Relaxed crystal structures

Mg3Pd3SnSb2 (I-4m2), relaxed in r2SCAN:
{"group": "I-4m2", "cell": {"a": 4.456, "c": 18.858}, "sites": [["Sn", "2a", 0, 0, 0], ["Sb", "4e", 0, 0, 0.3341], ["Mg", "2b", 0, 0, 0.5], ["Mg", "4e", 0, 0, 0.1675], ["Pd", "4f", 0, 0.5, 0.0837], ["Pd", "2d", 0, 0.5, 0.75]]}

Mg3Pd3SnSb2 (I-4m2), relaxed in PBEsol:
{"group": "I-4m2", "cell": {"a": 4.435, "c": 18.783}, "sites": [["Sn", "2a", 0, 0, 0], ["Sb", "4e", 0, 0, 0.3339], ["Mg", "2b", 0, 0, 0.5], ["Mg", "4e", 0, 0, 0.1673], ["Pd", "4f", 0, 0.5, 0.0839], ["Pd", "2d", 0, 0.5, 0.75]]}

Mg3Pd4Sb4 (P-43m), relaxed in PBEsol:
{"group": "P-43m", "cell": {"a": 6.203}, "sites": [["Mg", "3c", 0, 0.5, 0.5], ["Pd", "4e", 0.249, 0.249, 0.249], ["Sb", "1b", 0.5, 0.5, 0.5], ["Sb", "3d", 0.5, 0, 0]]}

Mg2RhPdSb2 (P-4m2), relaxed in r2SCAN:
{"group": "P-4m2", "cell": {"a": 4.417, "c": 6.267}, "sites": [["Rh", "1a", 0, 0, 0], ["Pd", "1c", 0.5, 0.5, 0.5], ["Sb", "2g", 0, 0.5, 0.2373], ["Mg", "2g", 0, 0.5, 0.7466]]}

Mg3Pd3SnSb2 (P3m1), relaxed in PBEsol:
{"group": "P3m1", "cell": {"a": 4.433, "c": 10.862}, "sites": [["Sn", "1a", 0, 0, 0], ["Sb", "1c", "2/3", "1/3", 0.3292], ["Sb", "1b", "1/3", "2/3", 0.6647], ["Pd", "1a", 0, 0, 0.2509], ["Pd", "1c", "2/3", "1/3", 0.58], ["Pd", "1b", "1/3", "2/3", 0.9136], ["Mg", "1a", 0, 0, 0.4996], ["Mg", "1c", "2/3", "1/3", 0.8296], ["Mg", "1b", "1/3", "2/3", 0.1651]]}

Mg3Pd3InSb2 (P3m1), relaxed in r2SCAN:
{"group": "P3m1", "cell": {"a": 4.466, "c": 10.88}, "sites": [["In", "1a", 0, 0, 0], ["Sb", "1c", "2/3", "1/3", 0.3255], ["Sb", "1b", "1/3", "2/3", 0.6645], ["Pd", "1a", 0, 0, 0.2549], ["Pd", "1c", "2/3", "1/3", 0.577], ["Pd", "1b", "1/3", "2/3", 0.9142], ["Mg", "1a", 0, 0, 0.5028], ["Mg", "1c", "2/3", "1/3", 0.8258], ["Mg", "1b", "1/3", "2/3", 0.1678]]}

Mg3Pd3GeSb2 (P3m1), relaxed in r2SCAN:
{"group": "P3m1", "cell": {"a": 4.395, "c": 10.762}, "sites": [["Ge", "1a", 0, 0, 0], ["Sb", "1c", "2/3", "1/3", 0.3289], ["Sb", "1b", "1/3", "2/3", 0.6699], ["Pd", "1a", 0, 0, 0.2421], ["Pd", "1c", "2/3", "1/3", 0.5831], ["Pd", "1b", "1/3", "2/3", 0.9211], ["Mg", "1a", 0, 0, 0.4972], ["Mg", "1c", "2/3", "1/3", 0.8422], ["Mg", "1b", "1/3", "2/3", 0.1611]]}

Mg3Pd3GeSb2 (Imm2), relaxed in PBEsol:
{"group": "Imm2", "cell": {"a": 4.377, "b": 13.084, "c": 6.201}, "sites": [["Ge", "2a", 0, 0, 0], ["Sb", "4d", 0, 0.3337, 0.0002], ["Mg", "2a", 0, 0, 0.509], ["Mg", "4d", 0, 0.3342, 0.4985], ["Pd", "4d", 0, 0.1608, 0.2424], ["Pd", "2b", 0, 0.5, 0.2646]]}

Mg2PdSb (Fm-3m), relaxed in PBEsol:
{"group": "Fm-3m", "cell": {"a": 6.736}, "sites": [["Pd", "4a", 0, 0, 0], ["Mg", "8c", 0.25, 0.25, 0.25], ["Sb", "4b", 0.5, 0.5, 0.5]]}
